Relaxed structures from a DFT study of Mn substituting for Al at the metastable form of the coincidence interface of RuAl(110) with O-terminated α-quartz SiO2(0001)

They can include metastable forms and reference structures, such as a clean host or a free molecule. Learned potentials proposed many of the starting structures, and made any amorphous part.

A periodic cell (Al65MnO72Ru66Si30, net moment 2.7 μB), relaxed in r2SCAN with the first 38 atoms held:
234
Lattice="0 8.4365 0 -14.9137 0 0 -0.3775 -0.368 24.6038" pbc="T T T"
Si -12.149 1.539 21.187
Si -7.109 1.477 21.15
Si -4.589 5.694 21.161
Si -9.642 5.775 21.164
Si -2.191 1.655 21.312
Si -14.53 5.957 21.252
O -5.841 2.028 22.003
O -3.254 6.054 22.018
O -13.243 0.809 22.143
O -10.845 1.827 22.109
O -10.687 4.999 22.146
O -5.65 5.104 22.238
O -13.221 6.101 22.187
O -8.434 6.204 22.179
O -8.008 0.705 22.294
O -0.905 1.721 22.322
O -3.345 1.263 22.426
O -0.666 5.483 22.448
Al -5.066 1.272 23.49
Al -14.29 1.354 23.508
Al -2.251 5.518 23.451
Ru -9.938 3.483 23.61
Ru -6.444 3.463 23.625
Al -11.145 5.762 23.739
Ru -9.379 7.643 23.668
Ru -12.75 7.711 23.694
Ru -3.587 7.673 23.72
Al -10.987 1.09 23.755
Al -8.199 1.656 23.828
Ru -0.695 3.489 23.822
Al -8.128 5.328 23.751
Al -14.022 5.457 23.793
Ru -6.732 7.784 23.785
Al -2.129 1.328 23.922
Ru -3.637 3.45 23.909
Al -5.231 5.747 23.873
Ru -0.716 7.587 23.914
Ru -12.616 3.34 23.998
Ru -6.236 1.715 1.112
Ru -12.245 1.82 1.059
Ru -3.237 5.907 1.116
Ru -9.241 5.958 1.144
Ru -9.255 1.727 1.19
Ru -0.246 1.703 1.209
Ru -3.336 1.762 1.191
Al -7.758 3.843 1.173
Ru -12.214 5.906 1.171
Ru -6.297 5.966 1.187
Ru -0.339 6.007 1.153
Al -10.739 8.05 1.157
Al -4.75 8.053 1.205
Al -1.736 3.818 1.306
Al -13.832 3.888 1.343
Al -10.619 3.867 1.324
Al -4.845 3.868 1.263
Al -13.654 8.06 1.26
Al -7.777 8.066 1.264
Al -1.852 8.104 1.283
Al -13.684 1.731 3.331
Al -10.761 1.745 3.311
Al -7.727 1.716 3.304
Al -4.804 1.745 3.32
Al -1.791 1.725 3.31
Ru -12.226 3.849 3.339
Ru -3.279 3.835 3.326
Ru -6.292 3.855 3.319
Al -10.717 5.943 3.305
Al -4.743 5.945 3.273
Al -13.73 5.957 3.313
Al -7.789 5.973 3.306
Al -1.792 5.958 3.312
Ru -12.211 8.056 3.298
Ru -9.27 8.075 3.307
Ru -6.248 8.055 3.314
Ru -3.292 8.066 3.316
Ru -0.286 8.063 3.329
Ru -9.212 3.827 3.356
Ru -0.306 3.837 3.391
Ru -9.251 1.74 5.446
Ru -3.286 1.733 5.425
Ru -0.287 1.731 5.428
Al -10.761 3.834 5.449
Al -4.76 3.843 5.4
Ru -12.224 5.945 5.425
Ru -9.253 5.94 5.444
Ru -0.308 5.942 5.431
Ru -6.254 5.954 5.389
Ru -3.261 5.952 5.414
Al -13.714 8.05 5.44
Al -10.759 8.057 5.408
Al -7.765 8.064 5.391
Al -4.738 8.063 5.404
Al -1.788 8.065 5.426
Ru -12.23 1.722 5.455
Ru -6.252 1.737 5.459
Al -13.686 3.837 5.475
Al -7.742 3.84 5.465
Al -1.806 3.835 5.473
Al -4.751 5.968 7.431
Al -7.737 1.736 7.53
Al -1.798 1.742 7.487
Ru -3.318 3.841 7.55
Al -13.739 5.944 7.492
Al -10.749 5.938 7.533
Al -7.702 5.96 7.47
Ru -0.324 8.046 7.548
Ru -9.268 8.05 7.52
Ru -6.229 8.084 7.497
Ru -3.257 8.065 7.546
Al -13.734 1.718 7.563
Al -10.766 1.732 7.551
Al -4.731 1.735 7.597
Ru -12.212 3.837 7.638
Ru -9.225 3.843 7.607
Ru -6.228 3.84 7.578
Ru -0.28 3.833 7.551
Al -1.792 5.945 7.593
Ru -12.228 8.04 7.565
Mn -7.742 8.034 9.374
Al -1.797 3.964 9.493
Al -13.752 8.071 9.544
Ru -7.695 3.936 9.633
Ru -6.128 6.016 9.628
Al -4.688 8.165 9.617
Ru -9.269 1.688 9.669
Al -13.782 3.749 9.684
Al -10.591 3.816 9.734
Al -4.776 3.778 9.72
Ru -12.306 5.898 9.74
Ru -9.165 5.99 9.693
Ru -3.432 5.955 9.688
Al -10.845 8.037 9.667
Al -1.792 7.952 9.669
Ru -12.26 1.695 9.811
Ru -6.281 1.719 9.771
Ru -0.423 1.719 9.77
Ru -3.13 1.765 9.815
Ru -0.196 5.93 9.821
Ru -6.779 8.246 11.502
Ru -10.715 5.859 11.578
Ru -9.131 8.001 11.573
Al -7.844 2.417 11.678
Ru -12.108 3.678 11.695
Al -1.894 5.721 11.695
Al -13.924 1.267 11.845
Al -4.629 1.628 11.809
Ru -10.735 1.751 11.793
Al -1.359 2.676 11.831
Al -7.265 5.707 11.861
Al -13.508 6.355 12.091
O -2.191 4.088 12.688
O -7.406 4.166 12.739
O -4.988 0.159 12.786
O -14.397 8.117 12.774
O -13.527 4.719 12.954
O -10.304 0.238 13.089
O -8.953 2.374 13.121
O -14.835 2.453 13.081
O -4.477 2.809 13.07
O -12.04 6.735 13.119
O -1.742 6.754 13.076
O -6.721 6.746 13.251
Si -3.396 3.706 13.798
Si -0.753 7.755 13.809
Si -14.011 3.576 13.994
Si -8.348 3.608 13.964
Si -5.846 7.903 13.987
Si -11.227 7.76 14.054
O -1.611 0.58 14.378
O -4.096 5.001 14.437
O -9.437 4.66 14.518
O -6.84 0.563 14.646
O -12.262 0.283 14.833
O -12.828 2.835 14.841
O -2.629 2.914 14.979
O -14.932 4.383 15.044
O -14.953 7.055 15.085
O -10.237 7.056 15.126
O -7.428 3.101 15.19
O -4.911 7.344 15.171
Si -2.035 1.561 15.603
Si -12.243 1.609 15.746
Si -9.586 5.721 15.745
Si -4.421 5.913 15.726
Si -7.021 1.661 15.809
Si -14.591 5.721 15.896
O -10.737 1.881 16.282
O -13.028 5.794 16.292
O -0.713 1.925 16.448
O -8.124 5.967 16.381
O -3.127 0.944 16.624
O -5.63 1.848 16.598
O -3.057 6.128 16.557
O -5.575 5.28 16.679
O -8.21 1.175 16.782
O -10.57 5.16 16.903
O -13.171 1.314 17.033
O -0.539 5.619 17.245
Si -9.664 1.431 17.426
Si -6.993 5.487 17.444
Si -4.451 1.238 17.508
Si -12.028 5.481 17.526
Si -14.652 1.475 17.643
Si -2.068 5.663 17.733
O -10.081 0.041 18.14
O -4.904 -0.156 18.173
O -7.424 4.106 18.177
O -2.474 4.193 18.237
O -15.188 0.087 18.271
O -12.56 4.184 18.326
O -9.576 2.617 18.519
O -11.986 6.737 18.543
O -6.878 6.636 18.576
O -4.173 2.288 18.709
O -14.614 2.592 18.809
O -2.116 6.72 18.953
Si -8.503 3.565 19.269
Si -5.925 7.718 19.293
Si -11.035 7.827 19.273
Si -3.413 3.538 19.365
Si -13.569 3.639 19.462
Si -1.131 7.881 19.477
O -6.792 0.483 19.919
O -11.91 0.583 19.909
O -4.425 4.643 19.939
O -9.246 4.829 19.924
O -14.426 4.846 20.102
O -2.07 0.55 20.168
O -7.821 2.751 20.473
O -10.22 7.123 20.472
O -5.104 7.069 20.506
O -12.736 2.943 20.645
O -2.498 3.065 20.62
O -15.025 7.332 20.597

A periodic cell (Al65MnO72Ru66Si30, net moment 1.3 μB), relaxed in r2SCAN with the first 38 atoms held:
234
Lattice="0 8.4365 0 -14.9137 0 0 -0.3775 -0.368 24.6038" pbc="T T T"
Si -12.149 1.539 21.187
Si -7.109 1.477 21.15
Si -4.589 5.694 21.161
Si -9.642 5.775 21.164
Si -2.191 1.655 21.312
Si -14.53 5.957 21.252
O -5.841 2.028 22.003
O -3.254 6.054 22.018
O -13.243 0.809 22.143
O -10.845 1.827 22.109
O -10.687 4.999 22.146
O -5.65 5.104 22.238
O -13.221 6.101 22.187
O -8.434 6.204 22.179
O -8.008 0.705 22.294
O -0.905 1.721 22.322
O -3.345 1.263 22.426
O -0.666 5.483 22.448
Al -5.066 1.272 23.49
Al -14.29 1.354 23.508
Al -2.251 5.518 23.451
Ru -9.938 3.483 23.61
Ru -6.444 3.463 23.625
Al -11.145 5.762 23.739
Ru -9.379 7.643 23.668
Ru -12.75 7.711 23.694
Ru -3.587 7.673 23.72
Al -10.987 1.09 23.755
Al -8.199 1.656 23.828
Ru -0.695 3.489 23.822
Al -8.128 5.328 23.751
Al -14.022 5.457 23.793
Ru -6.732 7.784 23.785
Al -2.129 1.328 23.922
Ru -3.637 3.45 23.909
Al -5.231 5.747 23.873
Ru -0.716 7.587 23.914
Ru -12.616 3.34 23.998
Ru -6.239 1.715 1.112
Ru -12.247 1.821 1.059
Ru -3.239 5.906 1.115
Ru -9.244 5.958 1.143
Ru -9.258 1.727 1.19
Ru -0.247 1.702 1.208
Ru -3.338 1.762 1.19
Al -7.762 3.843 1.173
Ru -12.216 5.905 1.17
Ru -6.298 5.966 1.185
Ru -0.341 6.008 1.151
Al -10.74 8.05 1.159
Al -4.753 8.054 1.205
Al -1.737 3.818 1.306
Al -13.834 3.888 1.345
Al -10.621 3.867 1.325
Al -4.848 3.867 1.26
Al -13.653 8.06 1.264
Al -7.779 8.066 1.264
Al -1.857 8.105 1.283
Al -13.688 1.73 3.332
Al -10.764 1.746 3.312
Al -7.732 1.714 3.299
Al -4.809 1.745 3.318
Al -1.796 1.725 3.307
Ru -12.23 3.848 3.344
Ru -3.285 3.834 3.325
Ru -6.297 3.855 3.315
Al -10.72 5.942 3.306
Al -4.746 5.945 3.269
Al -13.732 5.958 3.312
Al -7.794 5.974 3.3
Al -1.799 5.957 3.308
Ru -12.21 8.055 3.304
Ru -9.273 8.074 3.309
Ru -6.253 8.055 3.317
Ru -3.299 8.066 3.319
Ru -0.294 8.061 3.325
Ru -9.215 3.827 3.356
Ru -0.31 3.836 3.392
Ru -9.256 1.743 5.441
Ru -3.294 1.732 5.424
Ru -0.296 1.734 5.424
Al -4.762 3.844 5.4
Ru -9.257 5.933 5.442
Ru -6.26 5.948 5.376
Ru -0.318 5.94 5.422
Ru -12.226 5.952 5.432
Ru -3.268 5.954 5.411
Al -13.733 8.051 5.424
Al -10.749 8.057 5.422
Al -7.771 8.064 5.402
Al -4.752 8.064 5.415
Al -1.793 8.064 5.426
Ru -12.235 1.716 5.462
Ru -6.259 1.745 5.45
Al -13.688 3.837 5.479
Al -10.77 3.833 5.457
Al -7.748 3.839 5.465
Al -1.816 3.835 5.47
Al -4.759 5.966 7.426
Al -7.745 1.719 7.523
Al -1.804 1.74 7.484
Al -13.761 5.943 7.467
Al -10.744 5.93 7.544
Al -7.701 5.966 7.462
Ru -9.304 8.04 7.534
Ru -0.327 8.045 7.548
Ru -6.217 8.078 7.48
Ru -3.256 8.062 7.546
Al -13.753 1.722 7.551
Al -10.769 1.728 7.555
Al -4.742 1.731 7.6
Ru -9.224 3.832 7.608
Ru -6.234 3.832 7.573
Ru -3.324 3.841 7.551
Ru -0.294 3.831 7.551
Al -1.799 5.944 7.59
Ru -12.238 8.037 7.572
Ru -12.223 3.844 7.657
Al -7.735 8.05 9.358
Al -1.806 3.961 9.498
Al -13.763 8.079 9.547
Ru -7.699 3.948 9.627
Ru -6.111 5.998 9.646
Al -4.708 8.162 9.603
Ru -9.283 1.657 9.664
Al -13.822 3.721 9.69
Al -10.564 3.803 9.747
Al -4.792 3.77 9.716
Ru -12.366 5.877 9.714
Ru -3.433 5.948 9.693
Ru -9.159 5.978 9.704
Al -1.805 7.94 9.667
Mn -10.86 8.002 9.693
Ru -12.271 1.692 9.777
Ru -6.296 1.719 9.788
Ru -0.444 1.707 9.783
Ru -3.136 1.759 9.802
Ru -0.191 5.926 9.821
Ru -10.747 5.89 11.531
Ru -6.822 8.237 11.548
Ru -9.127 8.035 11.574
Al -7.875 2.43 11.665
Ru -12.138 3.704 11.657
Al -1.884 5.726 11.692
Al -4.645 1.627 11.804
Ru -10.799 1.745 11.79
Al -1.31 2.693 11.848
Al -13.872 1.273 11.851
Al -7.033 5.644 11.902
Al -13.502 6.376 12.11
O -2.168 4.093 12.691
O -4.944 0.163 12.792
O -7.361 4.14 12.766
O -14.378 8.112 12.775
O -4.461 2.826 13.047
O -13.525 4.738 12.963
O -10.296 0.252 13.088
O -8.998 2.419 13.093
O -14.802 2.457 13.091
O -12.022 6.743 13.119
O -1.73 6.762 13.072
O -6.648 6.725 13.279
Si -3.384 3.712 13.791
Si -0.742 7.759 13.808
Si -13.988 3.586 14.004
Si -8.354 3.611 13.965
Si -5.8 7.918 13.991
Si -11.214 7.771 14.055
O -1.596 0.587 14.375
O -4.086 5.007 14.431
O -9.423 4.687 14.509
O -6.821 0.557 14.648
O -12.254 0.292 14.831
O -12.803 2.851 14.852
O -2.624 2.914 14.974
O -14.919 4.382 15.055
O -14.948 7.055 15.086
O -10.224 7.074 15.131
O -7.46 3.08 15.199
O -4.871 7.362 15.184
Si -2.026 1.565 15.601
Si -12.229 1.615 15.749
Si -9.575 5.735 15.744
Si -4.405 5.918 15.726
Si -7.019 1.649 15.813
Si -14.582 5.725 15.901
O -10.721 1.876 16.283
O -13.017 5.802 16.291
O -0.706 1.928 16.449
O -8.115 5.976 16.385
O -3.121 0.949 16.622
O -5.627 1.854 16.596
O -3.04 6.116 16.558
O -5.568 5.286 16.669
O -8.197 1.148 16.792
O -10.562 5.167 16.899
O -13.162 1.319 17.033
O -0.523 5.624 17.254
Si -9.652 1.424 17.429
Si -6.983 5.492 17.442
Si -4.445 1.243 17.505
Si -12.019 5.483 17.525
Si -14.643 1.478 17.642
Si -2.054 5.661 17.738
O -10.077 0.039 18.146
O -4.898 -0.149 18.175
O -7.415 4.111 18.177
O -2.457 4.192 18.247
O -15.179 0.09 18.271
O -12.553 4.185 18.323
O -9.561 2.617 18.515
O -11.982 6.736 18.546
O -6.866 6.638 18.576
O -4.167 2.294 18.705
O -14.607 2.595 18.808
O -2.109 6.724 18.953
Si -8.494 3.569 19.268
Si -5.918 7.723 19.294
Si -11.034 7.827 19.276
Si -3.408 3.541 19.367
Si -13.562 3.642 19.46
Si -1.125 7.885 19.476
O -6.791 0.484 19.919
O -11.911 0.583 19.909
O -4.423 4.647 19.936
O -9.244 4.83 19.922
O -14.421 4.849 20.1
O -2.066 0.555 20.164
O -7.815 2.755 20.473
O -10.22 7.124 20.476
O -5.1 7.073 20.508
O -12.732 2.945 20.645
O -2.5 3.068 20.626
O -15.023 7.333 20.598

A periodic cell (Al65MnO72Ru66Si30, net moment 0.4 μB), relaxed in r2SCAN with the first 38 atoms held:
234
Lattice="0 8.4365 0 -14.9137 0 0 -0.3775 -0.368 24.6038" pbc="T T T"
Si -12.149 1.539 21.187
Si -7.109 1.477 21.15
Si -4.589 5.694 21.161
Si -9.642 5.775 21.164
Si -2.191 1.655 21.312
Si -14.53 5.957 21.252
O -5.841 2.028 22.003
O -3.254 6.054 22.018
O -13.243 0.809 22.143
O -10.845 1.827 22.109
O -10.687 4.999 22.146
O -5.65 5.104 22.238
O -13.221 6.101 22.187
O -8.434 6.204 22.179
O -8.008 0.705 22.294
O -0.905 1.721 22.322
O -3.345 1.263 22.426
O -0.666 5.483 22.448
Al -5.066 1.272 23.49
Al -14.29 1.354 23.508
Al -2.251 5.518 23.451
Ru -9.938 3.483 23.61
Ru -6.444 3.463 23.625
Al -11.145 5.762 23.739
Ru -9.379 7.643 23.668
Ru -12.75 7.711 23.694
Ru -3.587 7.673 23.72
Al -10.987 1.09 23.755
Al -8.199 1.656 23.828
Ru -0.695 3.489 23.822
Al -8.128 5.328 23.751
Al -14.022 5.457 23.793
Ru -6.732 7.784 23.785
Al -2.129 1.328 23.922
Ru -3.637 3.45 23.909
Al -5.231 5.747 23.873
Ru -0.716 7.587 23.914
Ru -12.616 3.34 23.998
Ru -6.236 1.715 1.111
Ru -12.247 1.821 1.059
Ru -3.237 5.906 1.115
Ru -9.243 5.958 1.143
Ru -9.256 1.727 1.189
Ru -0.247 1.703 1.21
Ru -3.337 1.762 1.192
Al -7.76 3.843 1.17
Ru -12.215 5.906 1.17
Ru -6.297 5.966 1.185
Ru -0.34 6.007 1.152
Al -10.74 8.05 1.158
Al -4.75 8.053 1.209
Al -1.737 3.817 1.308
Al -13.834 3.888 1.345
Al -10.62 3.867 1.324
Al -4.845 3.867 1.262
Al -13.654 8.061 1.264
Al -7.777 8.066 1.264
Al -1.854 8.105 1.286
Al -13.689 1.73 3.334
Al -10.763 1.744 3.308
Al -7.729 1.712 3.297
Al -4.804 1.743 3.321
Al -1.792 1.724 3.314
Ru -12.227 3.848 3.341
Ru -3.281 3.833 3.329
Ru -6.298 3.854 3.314
Al -10.718 5.943 3.303
Al -4.743 5.945 3.269
Al -13.73 5.957 3.311
Al -7.792 5.975 3.299
Al -1.795 5.958 3.309
Ru -12.21 8.055 3.303
Ru -9.272 8.074 3.308
Ru -6.251 8.054 3.317
Ru -3.294 8.066 3.323
Ru -0.289 8.061 3.334
Ru -9.211 3.827 3.355
Ru -0.309 3.836 3.393
Ru -9.253 1.749 5.435
Ru -6.258 1.745 5.449
Ru -3.288 1.741 5.436
Ru -0.293 1.738 5.44
Al -4.768 3.844 5.393
Ru -12.224 5.947 5.423
Ru -9.254 5.93 5.439
Ru -6.259 5.949 5.375
Ru -3.262 5.945 5.415
Ru -0.313 5.934 5.429
Al -13.72 8.05 5.438
Al -10.747 8.056 5.418
Al -7.771 8.065 5.401
Al -4.747 8.065 5.414
Al -1.79 8.065 5.428
Ru -12.23 1.721 5.454
Al -13.685 3.837 5.473
Al -10.77 3.834 5.456
Al -7.742 3.84 5.471
Al -1.807 3.833 5.481
Al -4.766 5.972 7.416
Al -7.742 1.726 7.523
Al -1.802 1.737 7.51
Al -13.741 5.947 7.476
Al -10.749 5.932 7.538
Al -7.7 5.964 7.466
Ru -9.287 8.046 7.514
Ru -0.325 8.045 7.55
Ru -6.217 8.079 7.478
Ru -3.255 8.062 7.547
Al -13.735 1.717 7.555
Al -10.767 1.733 7.551
Al -4.741 1.727 7.595
Ru -12.234 3.841 7.648
Ru -9.225 3.837 7.604
Ru -6.217 3.833 7.579
Ru -3.314 3.846 7.58
Ru -0.297 3.834 7.584
Al -1.789 5.945 7.587
Ru -12.235 8.037 7.556
Al -7.743 8.057 9.351
Al -13.733 8.077 9.542
Ru -7.699 3.936 9.627
Mn -1.816 3.938 9.567
Ru -6.12 6.001 9.642
Ru -3.424 5.969 9.648
Al -4.727 8.157 9.605
Ru -9.278 1.686 9.675
Al -13.819 3.74 9.734
Al -10.592 3.811 9.731
Al -4.775 3.788 9.748
Ru -12.347 5.888 9.742
Ru -9.166 5.97 9.7
Al -10.859 8.025 9.657
Al -1.807 7.977 9.67
Ru -12.26 1.701 9.79
Ru -6.282 1.724 9.792
Ru -0.394 1.685 9.751
Ru -3.16 1.754 9.794
Ru -0.207 5.953 9.779
Ru -6.84 8.253 11.54
Ru -10.699 5.884 11.569
Ru -9.149 8.013 11.575
Al -7.849 2.441 11.684
Ru -12.095 3.697 11.689
Al -1.9 5.701 11.672
Al -13.902 1.279 11.842
Al -4.631 1.615 11.815
Ru -10.764 1.75 11.794
Al -1.358 2.67 11.798
Al -7.191 5.683 11.876
Al -13.477 6.379 12.105
O -2.185 4.082 12.68
O -4.96 0.149 12.789
O -7.39 4.154 12.757
O -14.374 8.103 12.765
O -13.55 4.736 12.939
O -1.721 6.749 13.039
O -10.303 0.254 13.096
O -14.827 2.449 13.068
O -8.977 2.397 13.112
O -4.478 2.815 13.059
O -12.014 6.728 13.141
O -6.685 6.733 13.255
Si -3.39 3.701 13.79
Si -0.741 7.744 13.793
Si -14.008 3.578 13.976
Si -8.355 3.61 13.972
Si -5.826 7.907 13.983
Si -11.211 7.768 14.068
O -1.6 0.564 14.37
O -4.083 4.997 14.437
O -9.433 4.675 14.521
O -6.83 0.557 14.646
O -12.256 0.285 14.841
O -12.814 2.841 14.82
O -2.624 2.899 14.965
O -14.923 4.368 15.046
O -14.948 7.037 15.068
O -10.214 7.076 15.14
O -7.445 3.088 15.198
O -4.901 7.342 15.175
Si -2.03 1.548 15.592
Si -12.236 1.621 15.739
Si -4.412 5.91 15.725
Si -7.02 1.65 15.811
Si -9.575 5.732 15.752
Si -14.584 5.71 15.89
O -10.729 1.888 16.275
O -13.021 5.791 16.288
O -0.713 1.916 16.442
O -8.112 5.966 16.386
O -3.126 0.937 16.614
O -5.63 1.847 16.597
O -3.048 6.125 16.556
O -5.565 5.274 16.678
O -8.206 1.158 16.786
O -10.563 5.17 16.908
O -13.165 1.336 17.028
O -0.53 5.618 17.241
Si -9.661 1.43 17.423
Si -6.981 5.485 17.447
Si -4.445 1.238 17.502
Si -12.025 5.483 17.526
Si -14.647 1.481 17.638
Si -2.058 5.665 17.731
O -10.086 0.043 18.138
O -4.897 -0.152 18.177
O -7.415 4.106 18.182
O -2.463 4.197 18.243
O -15.172 0.091 18.274
O -12.554 4.186 18.326
O -9.568 2.618 18.514
O -11.99 6.739 18.544
O -6.867 6.635 18.578
O -4.163 2.292 18.7
O -14.615 2.6 18.803
O -2.105 6.726 18.948
Si -8.499 3.566 19.269
Si -5.919 7.721 19.294
Si -11.037 7.828 19.272
Si -3.409 3.541 19.364
Si -13.567 3.642 19.46
Si -1.121 7.886 19.475
O -6.79 0.483 19.92
O -11.911 0.583 19.909
O -4.424 4.644 19.938
O -9.245 4.828 19.924
O -14.424 4.848 20.101
O -2.064 0.554 20.165
O -7.822 2.751 20.474
O -10.22 7.122 20.47
O -5.101 7.072 20.509
O -12.738 2.942 20.644
O -2.5 3.066 20.623
O -15.022 7.334 20.6

A periodic cell (Al65MnO72Ru66Si30, net moment 1.7 μB), relaxed in r2SCAN with the first 38 atoms held:
234
Lattice="0 8.4365 0 -14.9137 0 0 -0.3775 -0.368 24.6038" pbc="T T T"
Si -12.149 1.539 21.187
Si -7.109 1.477 21.15
Si -4.589 5.694 21.161
Si -9.642 5.775 21.164
Si -2.191 1.655 21.312
Si -14.53 5.957 21.252
O -5.841 2.028 22.003
O -3.254 6.054 22.018
O -13.243 0.809 22.143
O -10.845 1.827 22.109
O -10.687 4.999 22.146
O -5.65 5.104 22.238
O -13.221 6.101 22.187
O -8.434 6.204 22.179
O -8.008 0.705 22.294
O -0.905 1.721 22.322
O -3.345 1.263 22.426
O -0.666 5.483 22.448
Al -5.066 1.272 23.49
Al -14.29 1.354 23.508
Al -2.251 5.518 23.451
Ru -9.938 3.483 23.61
Ru -6.444 3.463 23.625
Al -11.145 5.762 23.739
Ru -9.379 7.643 23.668
Ru -12.75 7.711 23.694
Ru -3.587 7.673 23.72
Al -10.987 1.09 23.755
Al -8.199 1.656 23.828
Ru -0.695 3.489 23.822
Al -8.128 5.328 23.751
Al -14.022 5.457 23.793
Ru -6.732 7.784 23.785
Al -2.129 1.328 23.922
Ru -3.637 3.45 23.909
Al -5.231 5.747 23.873
Ru -0.716 7.587 23.914
Ru -12.616 3.34 23.998
Ru -6.236 1.715 1.111
Ru -12.245 1.821 1.059
Ru -3.235 5.906 1.115
Ru -9.242 5.958 1.143
Ru -9.256 1.727 1.189
Ru -0.244 1.701 1.208
Ru -3.335 1.762 1.19
Al -7.759 3.844 1.171
Ru -12.215 5.907 1.171
Ru -6.296 5.967 1.185
Ru -0.339 6.009 1.153
Al -10.738 8.05 1.159
Al -4.75 8.053 1.205
Al -1.733 3.818 1.308
Al -13.831 3.889 1.345
Al -10.62 3.868 1.325
Al -4.845 3.868 1.261
Al -13.652 8.06 1.264
Al -7.776 8.067 1.264
Al -1.852 8.105 1.286
Al -13.683 1.732 3.332
Al -10.761 1.744 3.31
Al -7.726 1.714 3.296
Al -4.803 1.746 3.317
Al -1.79 1.726 3.31
Ru -12.225 3.849 3.345
Ru -3.28 3.836 3.325
Ru -6.294 3.856 3.314
Al -10.718 5.943 3.307
Al -4.741 5.945 3.269
Al -13.728 5.956 3.319
Al -7.789 5.975 3.299
Al -1.789 5.957 3.315
Ru -12.208 8.054 3.304
Ru -9.268 8.074 3.308
Ru -6.246 8.055 3.318
Ru -3.294 8.066 3.319
Ru -0.285 8.062 3.33
Ru -9.21 3.828 3.354
Ru -0.304 3.836 3.396
Ru -9.248 1.749 5.433
Ru -6.252 1.746 5.449
Ru -3.286 1.736 5.424
Ru -0.284 1.724 5.432
Al -4.759 3.847 5.397
Ru -9.248 5.932 5.438
Ru -0.305 5.949 5.443
Ru -12.222 5.952 5.438
Ru -6.254 5.952 5.377
Ru -3.261 5.955 5.412
Al -13.715 8.048 5.441
Al -10.741 8.058 5.414
Al -7.766 8.066 5.403
Al -4.74 8.067 5.418
Al -1.79 8.065 5.42
Ru -12.231 1.714 5.461
Al -13.684 3.839 5.479
Al -10.765 3.834 5.452
Al -7.737 3.841 5.464
Al -1.805 3.837 5.471
Al -4.753 5.972 7.428
Al -10.757 1.732 7.549
Al -7.737 1.723 7.522
Al -1.801 1.746 7.481
Ru -3.325 3.844 7.546
Al -13.739 5.935 7.512
Al -10.736 5.934 7.532
Al -7.697 5.969 7.467
Ru -9.292 8.049 7.514
Ru -6.205 8.081 7.478
Al -13.736 1.724 7.57
Al -4.732 1.73 7.6
Ru -12.209 3.837 7.645
Ru -9.213 3.834 7.598
Ru -6.227 3.833 7.572
Ru -0.287 3.83 7.553
Al -1.791 5.942 7.588
Ru -12.253 8.04 7.584
Ru -0.307 8.048 7.573
Ru -3.231 8.066 7.551
Al -7.737 8.054 9.347
Al -1.824 3.963 9.491
Ru -7.698 3.952 9.628
Ru -6.111 6.007 9.644
Mn -13.754 8.048 9.625
Al -4.698 8.164 9.604
Ru -9.265 1.675 9.668
Al -13.787 3.763 9.675
Al -10.551 3.802 9.739
Al -4.789 3.78 9.722
Ru -12.277 5.889 9.734
Ru -9.165 5.979 9.699
Ru -3.425 5.961 9.686
Al -10.865 8.038 9.674
Al -1.77 7.952 9.691
Ru -12.269 1.704 9.805
Ru -6.28 1.719 9.784
Ru -0.43 1.731 9.753
Ru -3.124 1.766 9.812
Ru -0.22 5.906 9.812
Ru -6.829 8.245 11.532
Ru -10.717 5.875 11.574
Ru -9.145 8.017 11.572
Al -7.841 2.455 11.673
Ru -12.12 3.691 11.666
Al -1.889 5.722 11.7
Al -13.937 1.249 11.836
Al -4.632 1.625 11.809
Ru -10.746 1.767 11.797
Al -1.355 2.692 11.824
Al -7.117 5.671 11.889
Al -13.517 6.37 12.068
O -2.19 4.094 12.691
O -4.96 0.155 12.781
O -7.37 4.15 12.763
O -14.408 8.117 12.782
O -13.523 4.725 12.939
O -10.299 0.251 13.092
O -8.969 2.402 13.104
O -14.831 2.458 13.066
O -4.472 2.814 13.065
O -12.044 6.747 13.109
O -1.755 6.76 13.079
O -6.675 6.729 13.275
Si -3.398 3.712 13.799
Si -0.764 7.757 13.815
Si -14.007 3.582 13.98
Si -8.349 3.612 13.97
Si -11.231 7.768 14.048
Si -5.819 7.915 13.984
O -1.616 0.587 14.381
O -4.102 5.007 14.434
O -9.43 4.68 14.507
O -6.826 0.567 14.64
O -12.266 0.29 14.828
O -12.823 2.841 14.829
O -2.633 2.922 14.984
O -14.929 4.385 15.032
O -14.966 7.055 15.092
O -10.242 7.065 15.123
O -7.452 3.092 15.205
O -4.889 7.362 15.179
Si -2.038 1.569 15.606
Si -12.242 1.616 15.739
Si -9.587 5.732 15.741
Si -4.418 5.922 15.725
Si -7.023 1.652 15.812
Si -14.593 5.719 15.893
O -10.735 1.882 16.276
O -13.03 5.794 16.288
O -8.127 5.974 16.383
O -0.715 1.931 16.45
O -3.128 0.95 16.628
O -5.635 1.849 16.602
O -3.052 6.121 16.556
O -5.577 5.291 16.674
O -8.21 1.153 16.782
O -10.572 5.163 16.896
O -13.171 1.326 17.027
O -0.535 5.607 17.245
Si -9.664 1.428 17.422
Si -6.994 5.493 17.443
Si -4.453 1.239 17.51
Si -12.03 5.482 17.522
Si -14.651 1.479 17.641
Si -2.064 5.658 17.733
O -10.086 0.041 18.139
O -4.904 -0.156 18.175
O -7.422 4.11 18.176
O -2.473 4.19 18.241
O -15.181 0.089 18.27
O -12.558 4.185 18.325
O -9.569 2.617 18.511
O -11.989 6.738 18.54
O -6.88 6.639 18.578
O -4.177 2.289 18.713
O -14.613 2.594 18.81
O -2.11 6.721 18.95
Si -8.5 3.566 19.266
Si -5.925 7.719 19.294
Si -11.038 7.826 19.272
Si -3.415 3.538 19.367
Si -13.566 3.64 19.461
Si -1.127 7.883 19.474
O -6.792 0.483 19.92
O -11.912 0.582 19.909
O -4.426 4.644 19.939
O -9.246 4.827 19.924
O -14.424 4.847 20.102
O -2.067 0.552 20.166
O -7.821 2.751 20.471
O -10.222 7.121 20.47
O -5.104 7.07 20.507
O -12.734 2.944 20.645
O -2.5 3.066 20.623
O -15.024 7.332 20.596
